Relaxed point defects in Cu2HgSnSe3S (Cm)

Each is one defect in a periodic cell, named by the atoms that it adds and removes. Nearby atoms may have rearranged, and its site needn't be the most stable one. Unless it was free, the lattice is the bulk crystal's, which may come from another functional.

One interstitial Zn atom (Cu12Hg6S6Se18Sn6Zn, charge +2), relaxed in r2SCAN:
49
Lattice="-4.0608 -8.1994 5.6756 4.0608 -8.1994 -5.6756 8.2161 -4.0997 5.6737" pbc="T T T"
S 3.985 -8.183 -4.559
Hg 2.378 -12.057 -2.914
Se 6.146 -10.273 -1.335
Se 2.05 -10.118 -1.273
Se 2.073 -6.21 -1.31
Cu 4.113 -10.331 -0.028
Cu 4.106 -6.023 -0.013
Cu 0.063 -1.954 0.034
Cu 4.205 -14.204 0.078
Cu 8.09 -10.154 0.078
Se 0.134 -12.336 1.077
Se 8.272 -12.329 1.111
S 0.047 -8.241 1.145
Se 4.24 -8.182 1.105
Se 0.216 -4.166 1.054
S 4.044 -4.09 1.144
S 4.041 -12.257 1.154
S 8.153 -8.208 1.217
Hg 1.969 -16.357 2.699
Sn 5.987 -16.202 2.742
Sn 2.135 -12.291 2.725
Sn 10.298 -12.259 2.699
Hg 6.12 -12.205 2.696
Sn -1.793 -8.367 2.732
Hg 2.147 -8.227 2.723
Sn 6.215 -8.244 2.758
Hg 5.934 -4.38 2.764
Sn 2.166 -4.106 2.768
Se 6.124 -18.353 4.245
Se -1.971 -6.231 4.242
Se 2.072 -14.279 4.361
Se 6.15 -14.285 4.417
Se -1.983 -10.286 4.386
Se 2.116 -10.309 4.377
Se 6.158 -10.196 4.433
Se 2.1 -6.125 4.374
Se 6.214 -6.299 4.469
Cu 8.209 -18.569 5.542
Cu 4.09 -14.608 5.569
Cu 0.066 -10.383 5.625
Cu 8.238 -10.438 5.616
Cu 8.213 -14.279 5.671
Cu 4.114 -10.1 5.744
Cu 4.132 -6.299 5.674
Se 0.027 -8.196 6.722
Se 4.25 -12.284 6.953
S 4.023 -8.21 7.047
Hg 6.236 -16.466 8.346
Zn 4.171 -10.218 8.465

One interstitial Zn atom (Cu12Hg6S6Se18Sn6Zn), relaxed in r2SCAN:
49
Lattice="-4.0608 -8.1994 5.6756 4.0608 -8.1994 -5.6756 8.2161 -4.0997 5.6737" pbc="T T T"
S 3.995 -8.267 -4.491
Se 6.166 -10.26 -1.354
Se 2.109 -10.167 -1.276
Se 2.105 -6.225 -1.329
Cu 0.02 -14.544 -0.002
Cu 4.098 -14.134 -0.02
Cu 4.159 -10.338 -0.018
Cu 8.109 -10.192 0.038
Cu 0.065 -6.34 -0.04
Cu 4.138 -6.065 -0.023
Cu 0.062 -1.974 -0.011
Cu 0.124 -10.177 0.086
Se 0.166 -12.368 1.095
Se 4.235 -8.203 1.14
Se 0.23 -4.167 1.069
S 4.076 -4.128 1.135
S 4.081 -12.257 1.171
Se 8.258 -12.332 1.152
S 0.102 -8.207 1.224
S 8.122 -8.224 1.152
Hg 2.14 -16.365 2.607
Sn 5.8 -16.075 2.728
Sn 2.165 -12.312 2.744
Sn 10.301 -12.302 2.721
Sn -1.816 -8.33 2.742
Sn 2.182 -4.088 2.746
Hg 6.116 -12.38 2.797
Sn 6.239 -8.258 2.757
Hg 2.155 -8.204 2.799
Hg 5.882 -4.234 2.926
Se -2.071 -6.175 4.178
Se -2.011 -10.345 4.298
Se 6.191 -18.399 4.357
Se 2.105 -14.327 4.358
Se 2.146 -10.33 4.405
Se 6.221 -10.216 4.407
Se 2.082 -6.065 4.394
Se 6.192 -6.315 4.454
Se 6.224 -14.156 4.689
Cu 4.1 -14.519 5.623
Cu 0.063 -10.45 5.581
Cu 4.179 -10.119 5.694
Cu 4.109 -6.268 5.684
Se -0.181 -8.19 6.368
Se 4.216 -12.24 7.008
S 4.07 -8.218 6.965
Hg 6.341 -7.918 8.233
Hg 6.185 -16.485 8.284
Zn 4.044 -10.119 8.431

One interstitial Zn atom (Cu12Hg6S6Se18Sn6Zn, charge +1, atomic moments summing to 0.7 μB), relaxed in r2SCAN:
49
Lattice="-4.0608 -8.1994 5.6756 4.0608 -8.1994 -5.6756 8.2161 -4.0997 5.6737" pbc="T T T"
S 3.981 -8.223 -4.528
Se 6.163 -10.269 -1.344
Se 2.095 -10.145 -1.277
Se 2.091 -6.217 -1.314
Cu 4.128 -14.184 0.017
Cu 4.147 -10.35 -0.022
Cu 0.079 -10.17 0.043
Cu 0.043 -6.338 -0.047
Cu 4.13 -6.058 -0.018
Cu 0.056 -1.966 0.009
Cu 8.108 -10.174 0.056
Se 0.151 -12.346 1.091
Se 8.264 -12.331 1.133
Se 4.241 -8.205 1.12
Se 0.214 -4.164 1.064
S 4.05 -4.123 1.14
S 4.058 -12.271 1.162
S 0.078 -8.221 1.185
S 8.148 -8.217 1.187
Hg -1.829 -3.825 2.621
Hg 2.036 -16.362 2.655
Sn 5.911 -16.12 2.735
Sn 2.152 -12.307 2.739
Hg 6.115 -12.284 2.749
Sn 10.295 -12.28 2.715
Sn -1.805 -8.347 2.733
Hg 2.159 -8.217 2.763
Sn 6.232 -8.244 2.753
Sn 2.163 -4.099 2.758
Hg 5.893 -4.276 2.861
Se -2.022 -6.204 4.204
Se 6.166 -18.369 4.297
Se -2.001 -10.306 4.346
Se 2.098 -14.307 4.363
Se 2.123 -10.322 4.396
Se 6.194 -10.2 4.416
Se 2.083 -6.1 4.386
Se 6.2 -6.299 4.455
Se 6.2 -14.201 4.563
Cu 8.231 -18.602 5.622
Cu 4.11 -14.556 5.605
Cu 0.051 -10.425 5.608
Cu 4.151 -10.123 5.711
Cu 4.119 -6.279 5.675
Se -0.078 -8.204 6.56
Se 4.234 -12.269 6.978
S 4.055 -8.219 6.991
Hg 6.217 -16.474 8.327
Zn 4.108 -10.176 8.437
